Relaxed crystal structures

ScVO2(SeO3)2 (P21/c), relaxed in HSE06:
{"group": "P2_1/c", "cell": {"a": 6.627, "b": 16.133, "c": 6.709, "beta": 93.5}, "sites": [["Sc", "4e", 0.0594, 0.1978, 0.3523], ["V", "4e", 0.3267, 0.0156, 0.3173], ["Se", "4e", 0.0461, 0.1077, 0.8458], ["Se", "4e", 0.4307, 0.6807, 0.9801], ["O", "4e", 0.0263, 0.1768, 0.0312], ["O", "4e", 0.0698, 0.1839, 0.6754], ["O", "4e", 0.1232, 0.0697, 0.3687], ["O", "4e", 0.2002, 0.5811, 0.7026], ["O", "4e", 0.2497, 0.6822, 0.1417], ["O", "4e", 0.3715, 0.2139, 0.3785], ["O", "4e", 0.4155, 0.0562, 0.1304], ["O", "4e", 0.489, 0.5716, 0.9773]]}

ScVO2(TeO3)2 (P21/c), relaxed in HSE06:
{"group": "P2_1/c", "cell": {"a": 6.808, "b": 16.745, "c": 6.728, "beta": 93.79}, "sites": [["Sc", "4e", 0.0769, 0.1993, 0.3422], ["V", "4e", 0.3225, 0.0169, 0.331], ["Te", "4e", 0.0823, 0.1009, 0.8268], ["Te", "4e", 0.4116, 0.6828, 0.9631], ["O", "4e", 0.0463, 0.1679, 0.0374], ["O", "4e", 0.0832, 0.1905, 0.664], ["O", "4e", 0.1359, 0.073, 0.3961], ["O", "4e", 0.1833, 0.5747, 0.7349], ["O", "4e", 0.2251, 0.6876, 0.1482], ["O", "4e", 0.3787, 0.2162, 0.3717], ["O", "4e", 0.3952, 0.0523, 0.132], ["O", "4e", 0.479, 0.5688, 0.9813]]}

YVO2(SeO3)2 (P21/c), relaxed in HSE06:
{"group": "P2_1/c", "cell": {"a": 6.922, "b": 16.443, "c": 7.02, "beta": 95.17}, "sites": [["Y", "4e", 0.0474, 0.1947, 0.3442], ["V", "4e", 0.3301, 0.0123, 0.322], ["Se", "4e", 0.0281, 0.1072, 0.8387], ["Se", "4e", 0.4385, 0.6779, 0.9861], ["O", "4e", 0.0119, 0.1749, 0.0172], ["O", "4e", 0.0628, 0.1795, 0.6738], ["O", "4e", 0.1297, 0.0619, 0.3631], ["O", "4e", 0.2099, 0.5855, 0.7179], ["O", "4e", 0.2686, 0.6777, 0.139], ["O", "4e", 0.368, 0.2107, 0.3806], ["O", "4e", 0.4085, 0.0504, 0.1402], ["O", "4e", 0.4942, 0.5706, 0.9806]]}

YVO2(SeO3)2 (P21/c), relaxed in r2SCAN:
{"group": "P2_1/c", "cell": {"a": 6.919, "b": 16.163, "c": 6.996, "beta": 94.32}, "sites": [["Y", "4e", 0.0455, 0.1949, 0.3495], ["V", "4e", 0.3356, 0.0135, 0.3206], ["Se", "4e", 0.0207, 0.1038, 0.8452], ["Se", "4e", 0.4436, 0.6819, 0.9761], ["O", "4e", 0.0087, 0.1738, 0.0246], ["O", "4e", 0.0609, 0.177, 0.6779], ["O", "4e", 0.1271, 0.0602, 0.3631], ["O", "4e", 0.2212, 0.5853, 0.706], ["O", "4e", 0.2713, 0.6803, 0.1309], ["O", "4e", 0.365, 0.2157, 0.3885], ["O", "4e", 0.4183, 0.0575, 0.142], ["O", "4e", 0.5021, 0.5715, 0.9712]]}

ScNbO2(SeO3)2 (P21/c), relaxed in HSE06:
{"group": "P2_1/c", "cell": {"a": 6.7, "b": 16.693, "c": 6.72, "beta": 91.96}, "sites": [["Sc", "4e", 0.0523, 0.1974, 0.3633], ["Nb", "4e", 0.3185, 0.0178, 0.3093], ["Se", "4e", 0.0528, 0.1136, 0.8551], ["Se", "4e", 0.4419, 0.6808, 0.9705], ["O", "4e", 0.0213, 0.1786, 0.0416], ["O", "4e", 0.0639, 0.1883, 0.6857], ["O", "4e", 0.1035, 0.0756, 0.3783], ["O", "4e", 0.1848, 0.5799, 0.6908], ["O", "4e", 0.2563, 0.687, 0.1268], ["O", "4e", 0.3653, 0.2109, 0.3879], ["O", "4e", 0.4068, 0.0644, 0.1052], ["O", "4e", 0.4879, 0.573, 0.9758]]}

ScVO2(SO3)2 (P21/c), relaxed in HSE06:
{"group": "P2_1/c", "cell": {"a": 6.446, "b": 15.928, "c": 6.639, "beta": 93.34}, "sites": [["Sc", "4e", 0.0463, 0.1949, 0.3539], ["V", "4e", 0.3228, 0.0132, 0.3121], ["S", "4e", 0.029, 0.1158, 0.8494], ["S", "4e", 0.4421, 0.6748, 0.9918], ["O", "4e", 0.0142, 0.1773, 0.0254], ["O", "4e", 0.0506, 0.1831, 0.6845], ["O", "4e", 0.1131, 0.0679, 0.3633], ["O", "4e", 0.1932, 0.5835, 0.6876], ["O", "4e", 0.2708, 0.6771, 0.1358], ["O", "4e", 0.3686, 0.207, 0.3919], ["O", "4e", 0.4193, 0.0555, 0.129], ["O", "4e", 0.4918, 0.5739, 0.9788]]}

YNbO2(SeO3)2 (P21/c), relaxed in HSE06:
{"group": "P2_1/c", "cell": {"a": 6.989, "b": 17.067, "c": 7.022, "beta": 94.28}, "sites": [["Y", "4e", 0.0416, 0.1951, 0.3565], ["Nb", "4e", 0.3187, 0.0151, 0.3139], ["Se", "4e", 0.0386, 0.1134, 0.8517], ["Se", "4e", 0.4466, 0.6768, 0.974], ["O", "4e", 0.0072, 0.1777, 0.0285], ["O", "4e", 0.0625, 0.1838, 0.6861], ["O", "4e", 0.1076, 0.0682, 0.3704], ["O", "4e", 0.1913, 0.584, 0.7075], ["O", "4e", 0.2736, 0.6818, 0.1225], ["O", "4e", 0.3629, 0.2072, 0.3929], ["O", "4e", 0.393, 0.0586, 0.1143], ["O", "4e", 0.4922, 0.5717, 0.9787]]}
